Relaxed point defects in FeGaAl (Pmmm)

Each is one defect in a periodic cell, named by the atoms that it adds and removes. Nearby atoms may have rearranged, and its site needn't be the most stable one. Unless it was free, the lattice is the bulk crystal's, which may come from another functional.

One Fe vacancy (Al24Fe23Ga24, net moment 1.8 μB), relaxed in r2SCAN:
71
Lattice="-7.7991 -8.4116 0 -7.7991 8.4116 0 7.7991 0 -8.4791" pbc="T T T"
Al -3.9 -4.206 -6.358
Al -1.302 -4.232 -6.363
Al 1.302 -4.232 -6.363
Al -9.118 0 -6.432
Al -6.48 0 -6.432
Al -3.885 0 -6.354
Al 3.885 0 -6.354
Al -3.9 4.206 -6.358
Al -1.302 4.232 -6.363
Al 1.302 4.232 -6.363
Al -1.29 0 -6.328
Al 1.29 0 -6.328
Ga -9.103 -2.103 -4.251
Ga -6.496 -2.103 -4.251
Fe -7.799 0 -4.309
Ga -9.103 2.103 -4.251
Ga -6.496 2.103 -4.251
Ga -3.9 -6.306 -4.24
Fe -5.202 -4.206 -4.24
Fe -2.597 -4.206 -4.24
Fe 0 -4.206 -4.24
Ga -3.9 -2.106 -4.24
Ga -1.304 -2.103 -4.228
Ga 1.304 -2.103 -4.228
Fe -10.404 0 -4.248
Fe -5.194 0 -4.248
Fe -2.605 0 -4.231
Fe 0 0 -4.17
Fe 2.605 0 -4.231
Ga -3.9 2.106 -4.24
Ga -1.304 2.103 -4.228
Ga 1.304 2.103 -4.228
Fe -5.202 4.206 -4.24
Fe -2.597 4.206 -4.24
Fe 0 4.206 -4.24
Ga -3.9 6.306 -4.24
Al -9.09 0 -2.151
Al -6.509 0 -2.151
Al -9.101 -4.232 -2.116
Al -6.497 -4.232 -2.116
Al -3.9 -4.206 -2.121
Al -11.684 0 -2.125
Al -3.914 0 -2.125
Al -9.101 4.232 -2.116
Al -6.497 4.232 -2.116
Al -3.9 4.206 -2.121
Al -1.319 0 -2.047
Al 1.319 0 -2.047
Ga -9.104 -6.393 0
Ga -6.494 -6.393 0
Fe -7.799 -4.285 0
Fe -10.407 -4.213 0
Fe -5.191 -4.213 0
Ga -11.685 -2.107 0
Ga -9.087 -2.136 0
Ga -6.511 -2.136 0
Ga -3.914 -2.107 0
Fe -12.951 0 0
Fe -10.371 0 0
Fe -7.799 0 0
Fe -5.227 0 0
Fe -2.648 0 0
Ga -11.685 2.107 0
Ga -9.087 2.136 0
Ga -6.511 2.136 0
Ga -3.914 2.107 0
Fe -10.407 4.213 0
Fe -5.191 4.213 0
Fe -7.799 4.285 0
Ga -9.104 6.393 0
Ga -6.494 6.393 0

One Ga vacancy (Al24Fe24Ga23), relaxed in r2SCAN:
71
Lattice="-7.7991 -8.4116 0 -7.7991 8.4116 0 7.7991 0 -8.4791" pbc="T T T"
Al 1.3 -4.354 -6.415
Al -3.892 -4.22 -6.368
Al -1.285 -4.192 -6.371
Al -9.084 -0.014 -6.371
Al -3.914 -0.014 -6.371
Al -1.307 0.015 -6.368
Al 1.3 0.012 -6.37
Al 3.907 0.015 -6.368
Al -6.499 0.148 -6.415
Al -3.914 4.219 -6.371
Al -1.307 4.191 -6.368
Al 1.3 4.194 -6.37
Ga 1.3 2.103 -4.264
Ga -3.898 -6.309 -4.234
Fe -5.205 -4.211 -4.242
Fe -2.6 -4.206 -4.24
Ga -9.095 -2.103 -4.24
Ga -6.499 -2.103 -4.239
Ga -3.904 -2.103 -4.24
Ga -1.295 -2.103 -4.239
Ga 1.3 -2.103 -4.24
Fe -10.399 0 -4.24
Fe -7.794 0.005 -4.238
Fe -5.205 0.005 -4.238
Fe -2.6 0 -4.24
Fe 0.005 0.005 -4.241
Fe 2.595 0.005 -4.241
Ga -9.101 2.103 -4.245
Ga -6.499 2.103 -4.215
Ga -3.898 2.103 -4.245
Ga -1.302 2.103 -4.234
Fe -7.794 4.201 -4.238
Fe -5.205 4.201 -4.238
Fe -2.6 4.206 -4.24
Fe 0.005 4.201 -4.242
Ga -3.904 6.309 -4.239
Al -6.499 -4.354 -2.064
Al -9.084 -4.192 -2.108
Al -3.914 -4.192 -2.108
Al -11.713 -0.014 -2.108
Al -9.106 0.015 -2.111
Al -6.499 0.012 -2.109
Al -3.892 0.015 -2.111
Al -1.285 -0.014 -2.108
Al 1.3 0.148 -2.064
Al -9.106 4.191 -2.111
Al -6.499 4.194 -2.109
Al -3.892 4.191 -2.111
Ga -8.773 -6.309 0
Fe -10.387 -4.207 0
Fe -7.815 -4.124 0
Fe -5.184 -4.124 0
Ga -11.694 -2.131 0
Ga -9.103 -2.075 0
Ga -6.499 -2.071 0
Ga -3.896 -2.075 0
Fe -12.983 -0.083 0
Fe -10.41 0.001 0
Fe -7.802 0.028 0
Fe -5.196 0.028 0
Fe -2.588 0.001 0
Ga -12.024 2.103 0
Ga -9.196 2.103 0
Ga -6.499 2.103 0
Ga -3.802 2.103 0
Fe -10.41 4.205 0
Fe -7.802 4.178 0
Fe -5.196 4.178 0
Ga -9.103 6.281 0
Ga -6.499 6.276 0
Fe -7.814 8.329 0

One Al vacancy (Al23Fe24Ga24), relaxed in r2SCAN:
71
Lattice="-7.7991 -8.4116 0 -7.7991 8.4116 0 7.7991 0 -8.4791" pbc="T T T"
Fe 0.008 -4.202 -8.475
Fe 2.592 -4.202 -8.475
Ga -1.311 -2.101 -8.466
Ga 1.3 -2.098 -8.467
Ga 3.91 -2.101 -8.466
Fe -2.619 0 -8.476
Fe -0.005 0 -8.453
Fe 2.605 0 -8.453
Fe 5.219 0 -8.476
Ga -1.311 2.101 -8.466
Ga 1.3 2.098 -8.467
Ga 3.91 2.101 -8.466
Fe 0.008 4.202 -8.475
Fe 2.592 4.202 -8.475
Ga 1.3 -6.355 -8.344
Ga 1.3 6.355 -8.344
Al -3.898 -4.203 -6.36
Al -1.301 -4.209 -6.36
Al 1.3 -4.19 -6.359
Al -8.864 0 -6.36
Al -4.135 0 -6.36
Al -1.37 0 -6.36
Al 1.3 0 -6.359
Al 3.97 0 -6.36
Al -3.898 4.203 -6.36
Al -1.301 4.209 -6.36
Al 1.3 4.19 -6.359
Ga -6.499 -2.058 -4.368
Ga -6.499 2.058 -4.368
Ga -3.889 -6.311 -4.253
Ga -1.311 -2.101 -4.253
Fe -0.005 0 -4.266
Fe 2.605 0 -4.266
Ga -1.311 2.101 -4.253
Ga -3.889 6.311 -4.253
Fe -5.207 -4.21 -4.244
Fe -2.6 -4.206 -4.24
Fe 0.008 -4.202 -4.244
Ga -9.078 -2.1 -4.221
Ga -3.921 -2.1 -4.221
Ga 1.3 -2.098 -4.25
Fe -10.379 0 -4.244
Fe -7.812 0 -4.162
Fe -5.186 0 -4.162
Fe -2.619 0 -4.244
Ga -9.078 2.1 -4.221
Ga -3.921 2.1 -4.221
Ga 1.3 2.098 -4.25
Fe -5.207 4.21 -4.244
Fe -2.6 4.206 -4.24
Fe 0.008 4.202 -4.244
Al 1.3 0 -2.152
Al -9.097 -4.206 -2.12
Al -6.499 -4.206 -2.119
Al -3.902 -4.206 -2.12
Al -11.699 0 -2.147
Al -9.099 0 -2.093
Al -6.499 0 -2.087
Al -3.9 0 -2.093
Al -1.3 0 -2.147
Al -9.097 4.206 -2.12
Al -6.499 4.206 -2.119
Al -3.902 4.206 -2.12
Fe -12.985 0 -0.078
Fe -0.014 0 -0.078
Ga -9.078 -6.311 -0.021
Fe -10.399 -4.206 0.001
Ga -11.72 -2.1 -0.021
Ga -11.72 2.1 -0.021
Fe -10.399 4.206 0.001
Ga -9.078 6.311 -0.021
